Relaxed structures from a DFT study of the reaction P (adatom) + Si (top layer) → P (top layer) + Si (adatom) (an adatom's exchange into the top layer) on clean Si(001)-2×1, strained by −1.5% in its plane

They can include metastable forms and reference structures, such as a clean host or a free molecule. Learned potentials proposed many of the starting structures, and made any amorphous part.

A slab (H32PSi112, net moment 1 μB), relaxed in r2SCAN+rVV10 with the first 64 atoms held:
145
Lattice="15.1441 0 0 0 15.1441 0 0 0 22.5" pbc="T T F"
H 1.893 0.771 6
H 5.679 0.771 6
H 9.465 0.771 6
H 13.251 0.771 6
H 1.893 3.015 6
H 5.679 3.015 6
H 9.465 3.015 6
H 13.251 3.015 6
H 1.893 4.557 6
H 5.679 4.557 6
H 9.465 4.557 6
H 13.251 4.557 6
H 1.893 6.801 6
H 5.679 6.801 6
H 9.465 6.801 6
H 13.251 6.801 6
H 1.893 8.343 6
H 5.679 8.343 6
H 9.465 8.343 6
H 13.251 8.343 6
H 1.893 10.587 6
H 5.679 10.587 6
H 9.465 10.587 6
H 13.251 10.587 6
H 1.893 12.129 6
H 5.679 12.129 6
H 9.465 12.129 6
H 13.251 12.129 6
H 1.893 14.373 6
H 5.679 14.373 6
H 9.465 14.373 6
H 13.251 14.373 6
Si 1.893 1.893 6.98
Si 5.679 1.893 6.98
Si 9.465 1.893 6.98
Si 13.251 1.893 6.98
Si 1.893 5.679 6.98
Si 5.679 5.679 6.98
Si 9.465 5.679 6.98
Si 13.251 5.679 6.98
Si 1.893 9.465 6.98
Si 5.679 9.465 6.98
Si 9.465 9.465 6.98
Si 13.251 9.465 6.98
Si 1.893 13.251 6.98
Si 5.679 13.251 6.98
Si 9.465 13.251 6.98
Si 13.251 13.251 6.98
Si 0 1.893 8.354
Si 3.786 1.893 8.354
Si 7.572 1.893 8.354
Si 11.358 1.893 8.354
Si 0 5.679 8.354
Si 3.786 5.679 8.354
Si 7.572 5.679 8.354
Si 11.358 5.679 8.354
Si 0 9.465 8.354
Si 3.786 9.465 8.354
Si 7.572 9.465 8.354
Si 11.358 9.465 8.354
Si 0 13.251 8.354
Si 3.786 13.251 8.354
Si 7.572 13.251 8.354
Si 11.358 13.251 8.354
Si 3.845 0.004 9.721
Si 7.553 0.003 9.722
Si 11.422 0.006 9.721
Si 15.123 0.001 9.727
Si 3.805 3.788 9.727
Si 7.521 3.783 9.735
Si 11.377 3.783 9.729
Si 15.075 3.781 9.732
Si 3.856 7.578 9.734
Si 7.552 7.573 9.73
Si 11.404 7.577 9.739
Si 15.121 7.571 9.729
Si 3.796 11.351 9.716
Si 7.509 11.358 9.715
Si 11.381 11.354 9.721
Si 15.097 11.353 9.71
Si 1.919 0 11.001
Si 9.494 0.027 10.992
Si 1.864 3.787 11.001
Si 9.453 3.782 11.024
Si 1.92 7.57 11.001
Si 9.472 7.588 11.031
Si 1.869 11.354 11.003
Si 9.436 11.353 10.988
Si 5.703 0.014 11.184
Si 5.654 3.801 11.195
Si 13.212 3.765 11.211
Si 5.72 7.593 11.216
Si 13.271 7.562 11.199
Si 5.645 11.337 11.165
Si 13.248 11.332 11.162
Si 13.273 15.136 11.196
Si 1.882 1.893 12.345
Si 1.892 5.678 12.35
Si 1.901 9.461 12.349
Si 1.903 13.25 12.346
Si 9.52 13.265 12.279
Si 9.438 1.886 12.382
Si 9.462 5.683 12.357
Si 9.461 9.493 12.372
Si 5.645 13.229 12.545
Si 5.67 1.909 12.614
Si 13.226 1.864 12.646
Si 5.685 5.694 12.624
Si 13.246 5.664 12.619
Si 13.254 9.461 12.609
Si 13.296 13.216 12.57
Si 5.714 9.496 12.65
Si 7.683 13.276 13.699
Si 11.295 13.115 13.782
Si 3.68 1.787 13.884
Si 11.219 1.752 13.949
Si 0.09 1.995 13.897
Si 7.66 2.067 13.9
Si 0.095 5.56 13.893
Si 7.678 5.628 13.899
Si 3.69 5.797 13.895
Si 11.256 5.769 13.895
Si 3.7 9.357 13.89
Si 11.24 9.447 13.85
Si 0.1 9.572 13.887
Si 0.11 13.122 13.889
Si 3.701 13.362 13.885
Si 7.704 9.652 13.983
Si 2.794 3.792 14.632
Si 0.987 7.567 14.631
Si 2.804 11.359 14.628
Si 0.991 15.132 14.627
Si 10.321 3.773 14.68
Si 8.601 7.63 14.657
Si 8.111 0.026 14.931
P 10.914 11.323 15.117
Si 8.613 11.598 15.142
Si 10.677 14.903 15.179
Si 10.82 7.62 15.326
Si 3.211 0.001 15.381
Si 0.579 3.78 15.391
Si 8.108 3.839 15.408
Si 3.204 7.578 15.39
Si 0.592 11.348 15.392
Si 9.058 13.796 16.503
